Relaxed structures: F-43m GaSb(110) on Pm-3m SrTiO3(110)

3 cells of GaSb(110) on 4 of SrTiO3(110), with [1-1-2] along [001]; the film is strained by +4.3% and +4.3% in the plane and −2.0% along its normal. The learned potential PET-MAD placed the film on the substrate, for up to three pairs of terminations. DFT then relaxed up to 6 Å on each side of the interface, with the rest of the substrate held and the rest of the film rigid, and the same atoms of each slab alone.

The interface (33 Ga, 84 O, 33 Sb, 28 Sr and 28 Ti atoms), relaxed in r2SCAN+rVV10:
206
Lattice="7.804 0 0 0 11.0365 0 0 0 56" pbc="T T F"
O 1.954 4.438 7.074
O 5.856 4.438 7.074
O 1.954 9.956 7.074
O 5.856 9.956 7.074
O 0.002 2.602 7.98
O 3.904 2.602 7.98
O 0.002 8.12 7.98
O 3.904 8.12 7.98
Ti 1.952 3.034 8.103
Ti 5.854 3.034 8.103
Ti 1.952 8.552 8.103
Ti 5.854 8.552 8.103
Sr 0.002 0.075 8.156
Sr 3.904 0.075 8.156
Sr 0.002 5.593 8.156
Sr 3.904 5.593 8.156
O 1.952 1.203 9.393
O 5.854 1.203 9.393
O 1.952 6.721 9.393
O 5.854 6.721 9.393
O 1.951 3.964 9.653
O 5.853 3.964 9.653
O 1.951 9.482 9.653
O 5.853 9.482 9.653
Ti 1.953 0.065 10.88
Ti 5.855 0.065 10.88
Sr 0.001 2.793 10.927
Sr 3.903 2.793 10.927
O 0 5.502 10.888
O 3.902 5.502 10.888
Ti 1.953 5.583 10.88
Ti 5.855 5.583 10.88
Sr 0.001 8.312 10.927
Sr 3.903 8.312 10.927
O 0 11.02 10.888
O 3.902 11.02 10.888
O 1.951 1.38 12.273
O 5.853 1.38 12.273
O 1.951 4.139 12.273
O 5.853 4.139 12.273
O 1.951 6.898 12.273
O 5.853 6.898 12.273
O 1.951 9.657 12.273
O 5.853 9.657 12.273
Sr 0 0 13.653
Sr 3.902 0 13.653
O 0 2.759 13.653
Ti 1.951 2.759 13.653
O 3.902 2.759 13.653
Ti 5.853 2.759 13.653
Sr 0 5.518 13.653
Sr 3.902 5.518 13.653
O 0 8.277 13.653
Ti 1.951 8.277 13.653
O 3.902 8.277 13.653
Ti 5.853 8.277 13.653
O 1.951 1.38 15.032
O 5.853 1.38 15.032
O 1.951 4.139 15.032
O 5.853 4.139 15.032
O 1.951 6.898 15.032
O 5.853 6.898 15.032
O 1.951 9.657 15.032
O 5.853 9.657 15.032
O 0 0 16.412
Ti 1.951 0 16.412
O 3.902 0 16.412
Ti 5.853 0 16.412
Sr 0 2.759 16.412
Sr 3.902 2.759 16.412
O 0 5.518 16.412
Ti 1.951 5.518 16.412
O 3.902 5.518 16.412
Ti 5.853 5.518 16.412
Sr 0 8.277 16.412
Sr 3.902 8.277 16.412
O 1.951 1.38 17.791
O 5.853 1.38 17.791
O 1.951 4.139 17.791
O 5.853 4.139 17.791
O 1.951 6.898 17.791
O 5.853 6.898 17.791
O 1.951 9.657 17.791
O 5.853 9.657 17.791
Sr 0 0 19.171
Sr 3.902 0 19.171
O 0 2.759 19.171
Ti 1.951 2.759 19.171
O 3.902 2.759 19.171
Ti 5.853 2.759 19.171
Sr 0 5.518 19.171
Sr 3.902 5.518 19.171
O 0 8.277 19.171
Ti 1.951 8.277 19.171
O 3.902 8.277 19.171
Ti 5.853 8.277 19.171
O 1.937 4.193 20.517
O 1.948 9.727 20.479
O 1.947 1.437 20.63
O 5.855 1.365 20.58
O 5.87 4.091 20.634
O 5.87 6.851 20.557
O 5.837 9.61 20.634
O 1.94 6.972 20.677
O 3.896 0.011 21.931
Sr 0.018 2.752 21.858
Sr 3.904 2.752 21.875
O 3.917 5.496 21.949
Ti 5.853 5.52 21.877
Sr 0.02 8.284 21.924
Sr 3.896 8.27 21.932
Ti 1.96 11.014 21.892
Ti 5.849 11.033 21.919
O 7.793 11.016 21.923
O 7.789 5.495 22.037
Ti 1.969 5.578 21.982
O 1.998 9.476 23.118
O 1.965 3.926 23.16
O 5.825 6.938 23.306
O 5.81 1.383 23.389
O 1.901 1.187 23.464
O 5.798 4.223 23.502
O 2.001 6.648 23.544
O 5.837 9.743 23.461
Sr 0.03 11.029 24.492
Ti 1.963 2.834 24.552
Ti 5.869 2.836 24.639
Ti 5.864 8.179 24.61
O 0.023 8.326 24.604
Sr 3.888 11.017 24.558
O 3.808 2.522 24.723
O 7.752 2.624 24.727
Sr 0.003 5.58 24.741
O 3.937 8.302 24.742
Ti 1.961 8.536 24.788
Sr 3.939 5.606 24.891
O 1.958 10.006 25.718
O 1.842 4.2 25.844
O 6.004 6.978 26.073
O 5.543 3.761 26.259
Sb 6.608 10.477 27.441
Sb 1.617 7.107 27.494
Ga 6.76 7.71 27.648
Ga 1.899 4.463 27.703
Sb 4.39 3.231 27.845
Ga 4.445 0.589 28.207
Ga 0.184 0.501 29.565
Sb 0.392 3.228 29.571
Ga 2.876 7.873 29.689
Sb 5.416 6.92 29.756
Sb 2.716 10.566 29.779
Ga 5.728 4.265 29.856
Ga 4.192 0.527 31.806
Sb 4.197 3.238 31.785
Ga 1.623 4.171 31.773
Sb 1.549 6.912 31.78
Ga 6.805 7.903 31.803
Sb 6.747 10.63 31.76
Ga 0.295 0.515 33.901
Sb 0.258 3.248 33.901
Ga 5.498 4.194 33.901
Sb 5.461 6.927 33.901
Ga 2.897 7.872 33.901
Sb 2.86 10.606 33.901
Ga 4.197 0.515 36.017
Sb 4.16 3.248 36.017
Ga 1.596 4.194 36.017
Sb 1.559 6.927 36.017
Ga 6.799 7.872 36.017
Sb 6.762 10.606 36.017
Ga 0.295 0.515 38.134
Sb 0.258 3.248 38.134
Ga 5.498 4.194 38.134
Sb 5.461 6.927 38.134
Ga 2.897 7.872 38.134
Sb 2.86 10.606 38.134
Ga 4.197 0.515 40.251
Sb 4.16 3.248 40.25
Ga 1.596 4.194 40.251
Sb 1.559 6.927 40.25
Ga 6.799 7.872 40.251
Sb 6.762 10.606 40.25
Ga 0.295 0.515 42.367
Sb 0.258 3.248 42.367
Ga 5.498 4.194 42.367
Sb 5.461 6.927 42.367
Ga 2.897 7.872 42.367
Sb 2.86 10.606 42.367
Ga 4.203 0.516 44.487
Sb 4.173 3.255 44.49
Ga 1.602 4.195 44.487
Sb 1.571 6.934 44.49
Ga 6.804 7.874 44.487
Sb 6.774 10.613 44.49
Sb 0.227 3.225 46.591
Sb 5.43 6.904 46.591
Sb 2.829 10.583 46.591
Ga 0.276 0.499 46.663
Ga 5.479 4.178 46.663
Ga 2.877 7.857 46.663
Ga 4.55 0.781 48.166
Ga 1.948 4.46 48.166
Ga 7.151 8.139 48.166
Sb 4.282 3.348 48.905
Sb 1.681 7.027 48.905
Sb 6.884 10.706 48.905

The strained slab of F-43m GaSb(110) alone (33 Ga and 33 Sb atoms), relaxed in r2SCAN+rVV10:
66
Lattice="7.804 0 0 0 11.0365 0 0 0 34.56" pbc="T T F"
Sb 4.282 3.344 6.533
Sb 1.681 7.023 6.533
Sb 6.883 10.701 6.533
Ga 4.56 0.781 7.266
Ga 1.958 4.46 7.266
Ga 7.161 8.138 7.266
Ga 0.27 0.515 8.772
Sb 0.221 3.238 8.828
Ga 5.473 4.194 8.772
Sb 5.423 6.917 8.828
Ga 2.872 7.873 8.772
Sb 2.822 10.595 8.828
Ga 4.2 0.536 10.933
Sb 4.175 3.275 10.924
Ga 1.599 4.215 10.934
Sb 1.573 6.953 10.924
Ga 6.801 7.894 10.933
Sb 6.776 10.632 10.924
Ga 0.293 0.539 13.048
Sb 0.256 3.272 13.048
Ga 5.495 4.218 13.048
Sb 5.458 6.951 13.048
Ga 2.894 7.897 13.048
Sb 2.857 10.63 13.048
Ga 4.195 0.539 15.165
Sb 4.157 3.272 15.165
Ga 1.593 4.218 15.165
Sb 1.556 6.951 15.165
Ga 6.796 7.897 15.165
Sb 6.759 10.63 15.165
Ga 0.293 0.539 17.282
Sb 0.256 3.272 17.281
Ga 5.495 4.218 17.282
Sb 5.458 6.951 17.281
Ga 2.894 7.897 17.282
Sb 2.857 10.63 17.281
Ga 4.195 0.539 19.398
Sb 4.157 3.272 19.398
Ga 1.593 4.218 19.398
Sb 1.556 6.951 19.398
Ga 6.796 7.897 19.398
Sb 6.759 10.63 19.398
Ga 0.293 0.539 21.515
Sb 0.256 3.272 21.515
Ga 5.495 4.218 21.515
Sb 5.458 6.951 21.515
Ga 2.894 7.897 21.515
Sb 2.857 10.63 21.515
Ga 4.2 0.541 23.635
Sb 4.17 3.279 23.637
Ga 1.599 4.22 23.635
Sb 1.568 6.958 23.637
Ga 6.802 7.899 23.635
Sb 6.771 10.637 23.637
Sb 0.225 3.249 25.739
Sb 5.427 6.928 25.739
Sb 2.826 10.607 25.739
Ga 0.273 0.524 25.81
Ga 5.476 4.202 25.81
Ga 2.875 7.881 25.81
Ga 4.547 0.805 27.313
Ga 1.946 4.484 27.313
Ga 7.148 8.163 27.313
Sb 4.279 3.373 28.052
Sb 1.678 7.052 28.052
Sb 6.881 10.73 28.052
